Relaxed surfaces of CuVCr4OS7 (R3m)

Miller indices refer to the conventional cell with roughly a = 6.9 Å, c = 17.1 Å. A slab's termination, or an adsorbate's site, needn't be the most stable one. Unless it was free, the lattice is the bulk crystal's, which may come from another functional.

A (10-14) slab (24 Cr, 6 Cu, 6 O, 42 S and 6 V atoms, net moment 84 μB), relaxed in r2SCAN with the first 36 atoms held:
84
Lattice="9.9099 0 0 0 13.8499 0 0 0 25.1876" pbc="T T F"
Cr 1.659 1.573 10.64
Cr 1.659 5.352 10.64
Cr 1.659 8.498 10.64
Cr 1.659 12.277 10.64
V 7.676 0 10.728
V 7.676 6.925 10.728
Cu 5.129 3.462 10.823
Cu 5.129 10.387 10.823
O 1.924 0 11.816
O 1.924 6.925 11.816
Cr 3.858 0 12.25
Cr 3.858 6.925 12.25
S 1.494 3.462 12.258
Cr 8.982 3.462 12.328
S 1.494 10.387 12.258
Cr 8.982 10.387 12.328
S 6.608 3.462 12.426
S 6.608 10.387 12.426
S 6.303 0 12.603
S 6.303 6.925 12.603
S 4.018 1.657 14.105
S 8.856 1.854 14.072
S 8.856 5.071 14.072
S 4.018 5.268 14.105
S 4.018 8.582 14.105
S 8.856 8.779 14.072
S 8.856 11.996 14.072
S 4.018 12.193 14.105
Cr 6.498 1.889 14.183
Cr 6.498 5.036 14.183
Cr 6.498 8.814 14.183
Cr 6.498 11.961 14.183
V 2.605 3.462 14.27
V 2.605 10.387 14.27
Cu 0.058 0 14.365
Cu 0.058 6.925 14.365
O 8.469 3.38 7.699
O 8.469 10.47 7.698
S 7.065 -0.001 8.526
Cu 9.267 13.847 8.538
S 1.519 -0.001 8.849
S 1.844 6.925 8.852
S 6.493 6.924 8.858
Cr 9.269 3.438 9.042
S 1.582 3.459 9.043
Cr 4.203 6.925 9.029
S 1.582 10.391 9.044
Cr 9.27 10.411 9.042
Cr 4.865 0 9.078
S 4.017 1.617 10.486
S 4.018 12.233 10.486
S 9.136 5.147 10.626
S 3.997 5.279 10.571
S 3.997 8.57 10.571
S 9.135 8.704 10.626
S 9.138 1.784 10.692
S 9.137 12.065 10.693
O 6.742 3.46 15.341
O 6.753 10.39 15.351
S 6.348 0.012 15.796
S 6.344 6.913 15.798
Cr 8.615 3.462 15.875
Cr 8.646 10.388 15.872
S 1.502 0.006 15.987
Cr 3.922 0.098 16.027
S 1.091 3.463 15.982
Cr 3.922 6.827 16.028
S 1.505 6.917 15.986
S 1.166 10.387 16.064
V 8.537 0.021 16.499
V 8.533 6.905 16.493
Cr 1.386 1.762 17.464
Cr 1.385 5.165 17.465
Cr 1.37 8.606 17.509
Cu 3.818 10.388 17.455
Cr 1.372 12.166 17.509
S 3.616 1.827 17.558
S 3.615 5.1 17.561
S 8.888 1.849 17.738
S 8.888 5.078 17.735
S 8.902 8.757 17.723
S 8.904 12.016 17.726
S 3.653 8.322 17.872
S 3.654 12.454 17.872

A (11-20) slab (12 Cr, 3 Cu, 3 O, 21 S and 3 V atoms, net moment 42 μB), relaxed in r2SCAN with the first 20 atoms held:
42
Lattice="7.0889 0 0 0.324 9.9046 0 0 0 25.0966" pbc="T T F"
Cr 3.532 1.313 10.659
S 3.72 3.666 10.695
S 0.146 3.783 10.742
S 0.338 8.618 10.939
S 3.853 8.736 10.892
Cr 7.239 6.265 10.975
S 5.105 1.066 12.548
S 1.91 1.2 12.548
V 7.024 2.377 12.548
Cu 3.464 4.786 12.548
S 1.91 6.317 12.548
O 6.072 6.568 12.548
Cr 5.702 8.515 12.548
Cr 2.085 8.687 12.548
Cr 7.239 6.265 14.122
S 0.338 8.618 14.157
S 3.853 8.736 14.205
Cr 3.532 1.313 14.437
S 3.72 3.666 14.402
S 0.146 3.783 14.354
S 3.459 8.86 7.321
S 3.593 3.499 7.431
Cr 3.385 1.152 7.809
S 5.382 1.354 9.033
V 3.621 7.383 9.002
Cr 5.319 3.766 9.094
S 1.782 6.001 9.115
O 2.15 1.567 9.23
Cr 2.033 3.659 9.179
S 5.513 6.114 9.165
Cu 0.409 0.524 9.62
Cu 0.409 0.524 15.477
O 2.15 1.567 15.867
Cr 2.033 3.659 15.918
S 5.513 6.114 15.931
Cr 5.319 3.766 16.003
S 1.782 6.001 15.982
S 5.382 1.354 16.063
V 3.621 7.383 16.095
Cr 3.385 1.152 17.288
S 3.593 3.499 17.666
S 3.459 8.86 17.775

A (10-14) slab (12 Cr, 3 Cu, 3 O, 21 S and 3 V atoms, net moment 42 μB), relaxed in r2SCAN with the first 16 atoms held:
42
Lattice="6.9249 0 0 0 9.9099 0 0 0 24.1937" pbc="T T F"
Cu 0 9.736 9.829
O 3.462 6.531 10.823
Cr 0 3.68 11.334
S 0 6.101 11.264
Cr 3.462 8.465 11.256
S 0 1.305 11.432
S 3.462 1 11.609
S 1.609 3.554 13.078
S 5.316 3.554 13.078
S 1.806 8.625 13.112
S 5.119 8.625 13.112
Cr 1.573 1.196 13.189
Cr 5.352 1.196 13.189
V 0 7.212 13.276
Cu 3.462 4.665 13.371
O 0 1.46 14.365
O 0 3.082 6.74
S 3.462 1.095 7.635
S 3.462 6.415 7.828
S 0 6.139 8.035
Cr 3.462 8.758 7.993
Cr 0 3.905 8.067
V 3.462 2.188 9.551
S 1.728 3.772 9.625
S 5.197 3.772 9.625
Cr 1.896 6.253 9.606
Cr 5.029 6.253 9.606
S 1.82 8.597 9.553
S 5.105 8.597 9.553
S 3.462 1.039 14.803
Cr 0 3.34 14.834
S 3.462 6.188 14.892
Cr 3.462 8.549 14.973
S 0 5.774 15.07
Cu 0 8.417 16.236
Cr 1.832 5.998 16.464
Cr 5.093 5.998 16.464
V 3.462 2.343 16.678
S 1.649 3.635 16.707
S 5.276 3.635 16.707
S 1.997 8.308 16.826
S 4.928 8.308 16.826

A (01-15) slab (16 Cr, 4 Cu, 4 O, 28 S and 4 V atoms, net moment 56 μB), relaxed in r2SCAN with the first 23 atoms held:
56
Lattice="6.9249 0 0 3.4625 11.5833 0 0 0 26.1052" pbc="T T F"
S 1.609 4.262 11.141
S 5.316 4.262 11.141
S 3.462 10.089 11.169
V 3.462 7.8 11.388
O 6.925 10.323 11.739
Cu 3.462 3.551 12.045
Cr 6.925 5.813 11.95
Cr 5.352 11.507 11.964
Cr 8.498 11.507 11.964
S 6.925 1.451 12.414
S 5.268 7.39 12.75
S 8.582 7.39 12.75
S 3.462 1.492 12.764
Cr 6.925 9.156 13.342
S 6.925 4.914 14.2
S 5.316 10.671 14.172
S 8.534 10.671 14.172
V 6.925 2.625 14.419
O 3.462 5.148 14.77
Cr 3.462 0.638 14.981
Cr 5.036 6.332 14.995
Cr 8.814 6.332 14.995
Cu 3.462 9.96 15.075
Cr 3.471 8.255 7.834
S 5.121 9.781 7.774
S 8.737 9.773 7.777
S 3.462 3.67 8.061
V 3.462 1.361 8.334
Cu 6.926 8.727 8.59
O 6.925 3.863 8.731
Cr 1.583 4.968 8.977
Cr 5.342 4.968 8.977
Cr 3.464 11.005 8.993
S 3.462 6.521 9.367
S 6.925 6.679 9.54
S 1.645 0.998 9.731
S 5.28 0.997 9.729
Cr 6.925 2.697 10.345
S 6.925 7.893 15.513
S 1.858 2.274 15.697
S 5.067 2.274 15.697
S 3.463 7.902 15.706
Cr 3.462 3.978 16.42
S 1.872 5.498 17.227
S 5.053 5.498 17.227
S 6.925 11.226 17.202
O 6.925 0.217 17.284
V 6.925 8.963 17.578
Cr 1.516 1.206 17.725
Cr 5.409 1.206 17.726
Cu 6.925 4.591 17.941
Cr 3.463 7.194 17.868
S 3.462 2.529 18.399
S 5.195 8.485 18.743
S 8.656 8.488 18.742
S 6.925 2.59 18.778
